Relaxed structures: Pm-3m TiRu(110) on P63/mmc Pt2Si3(0001)

8 cells of TiRu(110) on 8 of Pt2Si3(0001), with [1-11] along [5-4-10]; the film is strained by +2.4% and −3.0% in the plane and +0.3% along its normal. The learned potential PET-MAD placed the film on the substrate, for up to three pairs of terminations. DFT then relaxed up to 6 Å on each side of the interface, with the rest of the substrate held and the rest of the film rigid, and the same atoms of each slab alone.

The interface (32 Pt, 48 Ru, 48 Si and 48 Ti atoms), relaxed in r2SCAN+rVV10:
176
Lattice="-1.9513 10.1392 0 -9.7565 -3.3798 0 0 0 35.84" pbc="T T F"
Si -7.797 -2.232 6.524
Si -9.748 1.148 6.524
Si -5.846 1.148 6.524
Si -1.943 1.148 6.524
Si -7.797 4.528 6.524
Si -3.895 4.528 6.524
Si -5.846 7.907 6.524
Si -1.943 7.907 6.524
Pt -9.748 -1.106 7.2
Pt -5.846 -1.106 7.2
Pt -7.797 2.274 7.2
Pt -3.894 2.274 7.2
Pt -9.748 5.654 7.2
Pt -5.846 5.654 7.2
Pt -1.943 5.654 7.2
Pt -3.894 9.034 7.2
Si -9.752 -3.364 8.447
Si -7.8 0.016 8.447
Si -3.898 0.016 8.447
Si -9.752 3.395 8.447
Si -5.849 3.395 8.447
Si -1.946 3.395 8.447
Si -7.8 6.775 8.447
Si -3.898 6.775 8.447
Pt -9.765 -1.127 9.918
Pt -5.862 -1.127 9.918
Pt -7.814 2.253 9.918
Pt -3.911 2.253 9.918
Pt -9.765 5.633 9.918
Pt -5.862 5.632 9.918
Pt -1.96 5.633 9.918
Pt -3.911 9.012 9.918
Si -7.812 -2.252 10.782
Si -9.764 1.127 10.782
Si -5.861 1.127 10.782
Si -1.959 1.127 10.782
Si -7.812 4.507 10.782
Si -3.91 4.507 10.782
Si -5.861 7.887 10.782
Si -1.959 7.887 10.782
Si -9.776 -1.17 12.344
Si -5.874 -1.109 12.348
Si -7.84 2.211 12.298
Si -3.977 2.25 12.311
Si -9.711 5.61 12.348
Si -5.885 5.715 12.315
Si -1.934 5.672 12.322
Si -3.909 8.993 12.341
Pt -3.924 4.575 13.033
Pt -7.789 -2.313 13.209
Pt -9.789 1.1 13.233
Pt -2.051 1.127 13.194
Pt -5.936 1.157 13.23
Pt -7.721 4.413 13.183
Pt -5.882 7.924 13.303
Pt -1.938 7.906 13.315
Si -9.634 3.382 14.197
Si -0.06 0.035 14.374
Si -1.918 3.273 14.389
Si -3.891 6.727 14.411
Si -3.866 -0.019 14.628
Si -5.888 3.343 14.608
Si -7.796 7.096 14.639
Si -7.936 0.241 14.745
Pt -3.811 4.297 15.59
Pt -8.373 -1.839 15.895
Pt -7.533 4.99 15.895
Pt -1.844 0.807 15.995
Pt -5.827 0.894 15.979
Pt -9.371 1.787 16.042
Pt -10.798 4.192 16.14
Pt -5.21 8.024 16.114
Si -10.281 -0.494 16.387
Si -6 -1.49 16.523
Si -3.843 2.119 16.501
Si -9.563 6.17 16.521
Si -2.032 5.317 16.626
Si -2.987 8.764 16.567
Si -7.242 2.758 16.745
Si -5.347 5.659 16.681
Ti -7.954 0.016 18.091
Ti -0.317 1.144 18.396
Ti -3.547 4.17 18.411
Ti -2.608 -0.837 18.539
Ru -5.163 -0.494 18.517
Ru -0.856 3.799 18.542
Ru -4.006 6.714 18.532
Ti -6.74 7.102 18.459
Ru -9.363 7.531 18.463
Ru -2.984 1.649 18.611
Ti -5.652 1.99 18.6
Ru -6.278 4.474 18.555
Ti -8.858 4.885 18.555
Ru -1.821 8.806 18.626
Ru -8.432 2.427 18.733
Ti -1.268 6.338 18.678
Ti -6.341 -1.485 20.612
Ru -8.991 -1.098 20.606
Ru -1.415 0.163 20.69
Ti -4.097 0.584 20.732
Ru -6.796 0.987 20.685
Ti -9.463 1.386 20.738
Ti -1.899 2.708 20.666
Ru -4.591 3.124 20.697
Ru -2.431 5.244 20.7
Ti -5.104 5.661 20.653
Ru -7.791 6.091 20.663
Ti -10.45 6.525 20.698
Ti -2.919 7.783 20.725
Ru -5.605 8.193 20.656
Ti -7.284 3.531 20.772
Ru -9.969 3.974 20.769
Ti -0.331 1.23 22.845
Ti -3.513 4.185 22.848
Ti -6.687 7.149 22.835
Ru -9.361 7.571 22.842
Ru -5.214 -0.471 22.855
Ti -7.888 -0.056 22.853
Ru -3.014 1.649 22.856
Ti -5.695 2.059 22.869
Ru -8.383 2.484 22.882
Ru -0.827 3.755 22.859
Ru -6.191 4.608 22.856
Ti -8.877 5.041 22.873
Ti -1.321 6.295 22.871
Ru -4.01 6.719 22.853
Ru -1.803 8.836 22.87
Ti -4.481 9.255 22.867
Ti -6.314 -1.518 25.031
Ru -8.995 -1.096 25.004
Ru -1.433 0.171 25.004
Ti -4.118 0.594 25.031
Ru -6.8 1.016 25.004
Ti -9.485 1.439 25.031
Ti -1.923 2.707 25.031
Ru -4.604 3.128 25.004
Ti -7.289 3.551 25.031
Ru -9.97 3.973 25.004
Ru -2.409 5.241 25.004
Ti -5.094 5.664 25.031
Ru -7.775 6.086 25.004
Ti -10.46 6.509 25.031
Ti -2.899 7.776 25.031
Ru -5.58 8.198 25.004
Ru -5.213 -0.462 27.178
Ti -7.895 -0.035 27.245
Ti -0.334 1.232 27.245
Ru -3.018 1.65 27.178
Ti -5.7 2.077 27.245
Ru -8.384 2.495 27.178
Ru -0.823 3.763 27.178
Ti -3.505 4.189 27.245
Ru -6.189 4.608 27.178
Ti -8.871 5.034 27.245
Ti -1.31 6.301 27.245
Ru -3.993 6.72 27.178
Ti -6.676 7.147 27.245
Ru -9.359 7.565 27.178
Ru -1.798 8.832 27.178
Ti -4.481 9.259 27.245
Ru -8.989 -1.097 29.209
Ru -1.428 0.17 29.209
Ru -6.794 1.015 29.209
Ru -4.599 3.127 29.209
Ru -9.965 3.972 29.209
Ru -2.404 5.24 29.209
Ru -7.77 6.085 29.209
Ru -5.575 8.197 29.209
Ti -6.308 -1.512 29.382
Ti -4.113 0.6 29.382
Ti -9.479 1.445 29.382
Ti -1.918 2.712 29.382
Ti -7.284 3.557 29.382
Ti -5.089 5.669 29.382
Ti -10.455 6.514 29.382
Ti -2.893 7.782 29.382

The strained slab of Pm-3m TiRu(110) alone (48 Ru and 48 Ti atoms), relaxed in r2SCAN+rVV10:
96
Lattice="-1.9513 10.1392 0 -9.7565 -3.3798 0 0 0 24" pbc="T T F"
Ti -2.534 -0.869 6.565
Ti -7.901 -0.023 6.565
Ti -0.339 1.245 6.565
Ti -5.706 2.09 6.565
Ti -3.511 4.201 6.565
Ti -8.876 5.046 6.565
Ti -1.315 6.314 6.565
Ti -6.682 7.159 6.565
Ru -7.415 -2.555 6.732
Ru -5.219 -0.444 6.731
Ru -3.025 1.67 6.731
Ru -8.39 2.514 6.732
Ru -0.827 3.78 6.732
Ru -6.194 4.626 6.731
Ru -3.999 6.738 6.732
Ru -1.805 8.851 6.731
Ti -6.316 -1.5 8.721
Ti -4.12 0.612 8.721
Ti -9.486 1.457 8.721
Ti -1.925 2.725 8.721
Ti -7.291 3.569 8.721
Ti -5.096 5.682 8.721
Ti -10.462 6.527 8.721
Ti -2.901 7.794 8.721
Ru -8.998 -1.078 8.764
Ru -1.437 0.19 8.764
Ru -6.803 1.034 8.764
Ru -4.608 3.147 8.764
Ru -9.974 3.992 8.763
Ru -2.412 5.259 8.763
Ru -7.779 6.104 8.763
Ru -5.584 8.216 8.763
Ru -7.413 -2.557 10.925
Ti -2.535 -0.867 10.912
Ru -5.218 -0.445 10.925
Ti -7.901 -0.022 10.912
Ti -0.34 1.246 10.912
Ru -3.023 1.668 10.925
Ti -5.706 2.091 10.912
Ru -8.389 2.513 10.925
Ru -0.828 3.78 10.925
Ti -3.511 4.203 10.912
Ru -6.194 4.625 10.925
Ti -8.877 5.048 10.912
Ti -1.316 6.315 10.912
Ru -3.998 6.737 10.925
Ti -6.682 7.16 10.912
Ru -1.803 8.85 10.925
Ti -6.317 -1.5 13.084
Ru -8.998 -1.079 13.057
Ru -1.437 0.189 13.057
Ti -4.122 0.612 13.084
Ru -6.803 1.034 13.057
Ti -9.488 1.457 13.084
Ti -1.927 2.724 13.084
Ru -4.608 3.146 13.057
Ti -7.293 3.569 13.084
Ru -9.974 3.991 13.057
Ru -2.413 5.258 13.057
Ti -5.098 5.682 13.084
Ru -7.779 6.103 13.057
Ti -10.464 6.526 13.084
Ti -2.902 7.794 13.084
Ru -5.583 8.216 13.057
Ru -7.412 -2.556 15.232
Ru -5.216 -0.444 15.232
Ru -3.021 1.668 15.232
Ru -8.387 2.513 15.232
Ru -0.826 3.78 15.232
Ru -6.192 4.625 15.232
Ru -3.997 6.738 15.232
Ru -1.802 8.85 15.232
Ti -2.533 -0.863 15.299
Ti -7.899 -0.018 15.299
Ti -0.338 1.25 15.299
Ti -5.704 2.095 15.299
Ti -3.508 4.207 15.299
Ti -8.875 5.052 15.299
Ti -1.313 6.319 15.299
Ti -6.679 7.164 15.299
Ru -8.993 -1.08 17.262
Ru -1.432 0.188 17.262
Ru -6.798 1.033 17.262
Ru -4.602 3.145 17.262
Ru -9.969 3.99 17.262
Ru -2.407 5.257 17.262
Ru -7.773 6.102 17.262
Ru -5.578 8.215 17.262
Ti -6.312 -1.495 17.435
Ti -4.116 0.618 17.435
Ti -9.482 1.462 17.435
Ti -1.921 2.73 17.435
Ti -7.287 3.575 17.435
Ti -5.092 5.687 17.435
Ti -10.458 6.532 17.435
Ti -2.897 7.8 17.435

The interface (32 Pt, 48 Ru, 48 Si and 48 Ti atoms), relaxed in r2SCAN+rVV10:
176
Lattice="-1.9513 10.1392 0 -9.7565 -3.3798 0 0 0 35.84" pbc="T T F"
Pt -7.816 -2.249 6.513
Pt -9.767 1.131 6.513
Pt -5.864 1.131 6.513
Pt -1.962 1.131 6.513
Pt -7.816 4.511 6.513
Pt -3.913 4.511 6.513
Pt -5.864 7.891 6.513
Pt -1.962 7.891 6.513
Si -9.767 -1.123 7.11
Si -5.865 -1.123 7.11
Si -7.816 2.257 7.11
Si -3.913 2.257 7.11
Si -9.767 5.636 7.11
Si -5.865 5.636 7.11
Si -1.962 5.636 7.11
Si -3.913 9.016 7.11
Si -7.813 -2.246 8.845
Si -9.764 1.134 8.845
Si -5.861 1.134 8.845
Si -1.959 1.134 8.845
Si -7.813 4.514 8.845
Si -3.91 4.514 8.845
Si -5.861 7.894 8.845
Si -1.959 7.894 8.845
Pt -9.764 -1.119 9.592
Pt -5.862 -1.119 9.592
Pt -7.813 2.261 9.592
Pt -3.91 2.261 9.592
Pt -9.764 5.641 9.592
Pt -5.862 5.641 9.592
Pt -1.959 5.641 9.592
Pt -3.91 9.021 9.592
Si -7.811 0.006 10.952
Si -3.908 0.006 10.952
Si -0.006 0.006 10.952
Si -9.762 3.386 10.952
Si -5.86 3.386 10.952
Si -1.957 3.386 10.952
Si -7.811 6.766 10.952
Si -3.908 6.766 10.952
Pt -5.83 -1.087 12.326
Pt -7.897 2.184 12.317
Pt -3.936 2.244 12.302
Pt -9.713 5.599 12.286
Pt -5.891 5.661 12.304
Pt -1.886 5.66 12.32
Pt -9.806 -1.22 12.361
Pt -3.888 9.007 12.358
Si -3.888 4.545 13.013
Si -7.77 -2.277 13.078
Si -7.783 4.44 13.136
Si -9.805 1.013 13.215
Si -2.022 1.104 13.242
Si -5.902 1.177 13.153
Si -5.84 7.919 13.195
Si -1.925 7.91 13.19
Si -5.806 -1.038 14.711
Si -7.951 2.19 14.711
Si -3.926 2.317 14.691
Si -9.722 5.574 14.654
Si -5.876 5.711 14.688
Si -1.835 5.664 14.723
Si -9.775 -1.238 14.778
Si -3.839 9.036 14.794
Pt -3.859 4.644 15.405
Pt -7.671 -2.352 15.495
Pt -5.945 1.29 15.61
Pt -7.815 4.423 15.607
Pt -9.78 0.966 15.735
Pt -1.845 7.918 15.735
Pt -5.812 7.978 15.746
Pt -2.059 1.161 15.785
Si -5.654 3.602 16.499
Si -7.697 6.618 16.45
Si -3.823 6.775 16.498
Si -9.656 -3.188 16.603
Si -7.633 -0.219 16.578
Si -4.208 0.09 16.589
Si -9.705 3.223 16.582
Si -2.23 3.434 16.672
Ti -9.429 5.581 18.333
Ru -8.024 -1.95 18.402
Ti -4.083 4.715 18.369
Ru -5.769 0.157 18.485
Ti -0.89 1.816 18.488
Ru -3.554 2.197 18.529
Ru -6.806 5.146 18.486
Ti -1.905 6.877 18.53
Ti -7.147 7.841 18.526
Ti -2.901 -0.362 18.592
Ti -8.619 0.637 18.633
Ti -6.376 2.582 18.593
Ru -1.383 4.388 18.62
Ru -4.58 7.271 18.635
Ru -2.33 9.36 18.647
Ru -8.978 3.093 18.767
Ru -8.346 6.68 20.605
Ti -9.034 -3.067 20.666
Ru -4.197 -1.349 20.698
Ti -6.894 -0.929 20.663
Ru -9.555 -0.533 20.704
Ru -1.966 0.737 20.694
Ti -4.677 1.159 20.679
Ru -7.37 1.589 20.75
Ti -2.505 3.269 20.667
Ru -5.176 3.686 20.654
Ti -7.848 4.174 20.705
Ru -10.539 4.563 20.717
Ru -2.995 5.805 20.699
Ti -5.665 6.216 20.659
Ti -10.072 2.038 20.801
Ti -3.452 8.322 20.771
Ru -7.963 -2.006 22.849
Ru -6.753 5.187 22.85
Ti -3.101 -0.31 22.876
Ru -5.775 0.107 22.859
Ti -8.45 0.526 22.883
Ti -0.896 1.795 22.859
Ru -3.584 2.221 22.851
Ti -6.259 2.645 22.867
Ru -8.944 3.075 22.887
Ru -1.396 4.329 22.872
Ti -4.072 4.754 22.853
Ti -9.44 5.608 22.863
Ti -1.882 6.873 22.892
Ru -4.569 7.288 22.866
Ti -7.251 7.717 22.852
Ru -2.36 9.409 22.875
Ti -9.072 -3.059 25.036
Ru -4.192 -1.37 25.009
Ti -6.877 -0.947 25.036
Ru -9.558 -0.525 25.009
Ru -1.997 0.742 25.009
Ti -4.682 1.165 25.036
Ru -7.363 1.587 25.009
Ti -10.048 2.01 25.036
Ti -2.487 3.278 25.036
Ru -5.168 3.7 25.009
Ti -7.853 4.123 25.036
Ru -10.534 4.545 25.009
Ru -2.973 5.812 25.009
Ti -5.658 6.235 25.036
Ru -8.339 6.657 25.009
Ti -3.462 8.347 25.036
Ru -7.972 -2.003 27.183
Ru -5.777 0.109 27.183
Ru -3.581 2.222 27.183
Ru -8.947 3.067 27.183
Ru -1.386 4.334 27.183
Ru -6.752 5.179 27.183
Ru -4.557 7.291 27.183
Ru -2.362 9.404 27.183
Ti -3.093 -0.309 27.25
Ti -8.459 0.536 27.25
Ti -0.898 1.803 27.25
Ti -6.264 2.648 27.25
Ti -4.069 4.76 27.25
Ti -9.435 5.605 27.25
Ti -1.873 6.873 27.25
Ti -7.239 7.718 27.25
Ru -4.187 -1.371 29.214
Ru -9.553 -0.526 29.214
Ru -1.992 0.741 29.214
Ru -7.358 1.586 29.214
Ru -5.162 3.699 29.214
Ru -10.529 4.544 29.214
Ru -2.967 5.811 29.214
Ru -8.333 6.656 29.214
Ti -9.067 -3.054 29.387
Ti -6.872 -0.941 29.387
Ti -4.676 1.171 29.387
Ti -10.043 2.016 29.387
Ti -2.481 3.283 29.387
Ti -7.847 4.128 29.387
Ti -5.652 6.241 29.387
Ti -3.457 8.353 29.387

The interface (32 Pt, 48 Ru, 48 Si and 48 Ti atoms), relaxed in r2SCAN+rVV10:
176
Lattice="-1.9513 10.1392 0 -9.7565 -3.3798 0 0 0 38.4" pbc="T T F"
Si -7.811 0.006 7.634
Si -3.909 0.006 7.634
Si -0.006 0.005 7.634
Si -9.763 3.385 7.634
Si -5.86 3.385 7.634
Si -1.958 3.385 7.634
Si -7.812 6.765 7.634
Si -3.909 6.765 7.634
Pt -9.763 -1.121 8.426
Pt -5.86 -1.121 8.426
Pt -7.811 2.259 8.426
Pt -3.909 2.259 8.426
Pt -9.763 5.638 8.426
Pt -5.86 5.638 8.426
Pt -1.958 5.638 8.426
Pt -3.909 9.018 8.426
Si -7.811 -2.249 9.373
Si -9.763 1.131 9.373
Si -5.86 1.131 9.373
Si -1.957 1.131 9.373
Si -7.811 4.511 9.373
Si -3.909 4.511 9.373
Si -5.86 7.891 9.373
Si -1.957 7.891 9.373
Si -9.754 -1.129 10.926
Si -5.852 -1.129 10.926
Si -7.803 2.251 10.926
Si -3.9 2.251 10.926
Si -9.754 5.631 10.926
Si -5.852 5.631 10.926
Si -1.949 5.631 10.926
Si -3.9 9.011 10.926
Pt -7.803 -2.255 11.777
Pt -9.754 1.125 11.777
Pt -5.852 1.125 11.777
Pt -1.949 1.125 11.777
Pt -7.803 4.504 11.777
Pt -3.9 4.504 11.777
Pt -5.852 7.884 11.777
Pt -1.949 7.884 11.777
Si -7.774 0.018 12.932
Si -3.882 -0.034 13.024
Si -9.683 3.354 13.001
Si -5.791 3.411 13.142
Si -1.875 3.317 13.241
Si -11.599 6.758 13.209
Si -7.788 6.774 13.222
Si -3.791 6.767 13.175
Pt -1.928 0.901 14.435
Pt -1.617 7.931 14.446
Pt -7.781 -1.987 14.528
Pt -9.593 0.898 14.542
Pt -7.81 4.479 14.508
Pt -3.75 4.521 14.517
Pt -5.687 7.86 14.467
Pt -5.514 1.289 14.557
Si -5.698 -0.983 15.335
Si -7.654 2.16 15.338
Si -5.785 5.589 15.304
Si -1.73 5.666 15.255
Si -9.921 -1.292 15.452
Si -3.572 2.289 15.477
Si -9.634 5.842 15.455
Si -3.619 8.868 15.473
Si -5.821 7.874 16.84
Si -7.615 4.378 16.932
Si -7.755 -1.948 16.97
Si -3.723 4.685 17.017
Si -9.674 1.17 17.08
Si -5.384 1.308 17.243
Pt -1.755 5.941 17.594
Pt -5.655 -1.016 17.723
Pt -7.616 2.141 17.724
Pt -5.76 5.677 17.725
Pt -9.902 -1.099 17.784
Pt -3.184 2.484 17.821
Pt -9.131 6.022 17.769
Pt -3.709 8.33 17.855
Si -1.875 0.518 18.056
Si -11.075 4.796 18.261
Ti -9.508 2.925 19.761
Ti -1.954 4.22 19.771
Ti -8.459 -2.149 19.853
Ti -7.337 4.988 19.904
Ru -3.671 -0.484 19.981
Ti -6.428 0.043 19.951
Ru -9.043 0.421 19.971
Ti -4.271 2.04 20.047
Ti -5.135 7.132 19.953
Ru -7.797 7.527 20.016
Ru -1.468 1.661 20.09
Ru -4.597 4.589 20.051
Ru -2.459 6.793 20.084
Ru -6.806 2.522 20.187
Ru -9.99 5.465 20.238
Ti -2.86 9.325 20.17
Ti -4.741 -1.493 22.09
Ru -7.429 -1.073 22.128
Ti -10.101 -0.639 22.123
Ti -7.941 1.485 22.143
Ru -10.603 1.878 22.104
Ru -3.021 3.135 22.144
Ti -3.513 5.647 22.094
Ru -6.2 6.099 22.135
Ru -9.6 -3.165 22.221
Ti -2.57 0.617 22.184
Ru -5.231 1.016 22.187
Ti -5.709 3.593 22.172
Ru -8.39 3.991 22.193
Ti -11.065 4.372 22.211
Ti -8.856 6.542 22.183
Ru -4.02 8.223 22.182
Ti -8.516 -2.126 24.325
Ru -3.643 -0.448 24.331
Ti -6.319 -0.024 24.313
Ru -9.007 0.402 24.319
Ru -1.443 1.675 24.332
Ti -4.122 2.097 24.334
Ru -6.803 2.506 24.335
Ti -9.486 2.93 24.324
Ti -1.927 4.204 24.305
Ru -4.609 4.628 24.327
Ti -7.299 5.043 24.328
Ru -2.423 6.729 24.332
Ti -5.105 7.155 24.313
Ru -7.777 7.586 24.322
Ti -2.909 9.272 24.335
Ru -9.976 5.472 24.351
Ru -9.61 -3.19 26.47
Ti -4.734 -1.5 26.497
Ru -7.415 -1.078 26.47
Ti -10.1 -0.655 26.497
Ti -2.539 0.613 26.497
Ru -5.22 1.034 26.47
Ti -7.905 1.457 26.497
Ru -10.586 1.879 26.47
Ru -3.025 3.147 26.47
Ti -5.71 3.57 26.497
Ru -8.391 3.992 26.47
Ti -11.076 4.415 26.497
Ti -3.514 5.682 26.497
Ru -6.196 6.104 26.47
Ti -8.88 6.527 26.497
Ru -4 8.216 26.47
Ru -3.633 -0.444 28.645
Ru -8.999 0.401 28.645
Ru -1.438 1.669 28.645
Ru -6.804 2.514 28.645
Ru -4.609 4.626 28.645
Ru -9.975 5.471 28.645
Ru -2.414 6.738 28.645
Ru -7.78 7.583 28.645
Ti -8.511 -2.13 28.711
Ti -6.316 -0.017 28.711
Ti -4.121 2.095 28.711
Ti -9.487 2.94 28.711
Ti -1.925 4.207 28.711
Ti -7.291 5.052 28.711
Ti -5.096 7.165 28.711
Ti -2.901 9.277 28.711
Ru -9.605 -3.191 30.675
Ru -7.41 -1.079 30.675
Ru -5.215 1.033 30.675
Ru -10.581 1.878 30.675
Ru -3.019 3.146 30.675
Ru -8.385 3.991 30.675
Ru -6.19 6.103 30.675
Ru -3.995 8.215 30.675
Ti -4.729 -1.494 30.848
Ti -10.095 -0.649 30.848
Ti -2.533 0.618 30.848
Ti -7.899 1.463 30.848
Ti -5.704 3.575 30.848
Ti -11.07 4.42 30.848
Ti -3.509 5.688 30.848
Ti -8.875 6.533 30.848
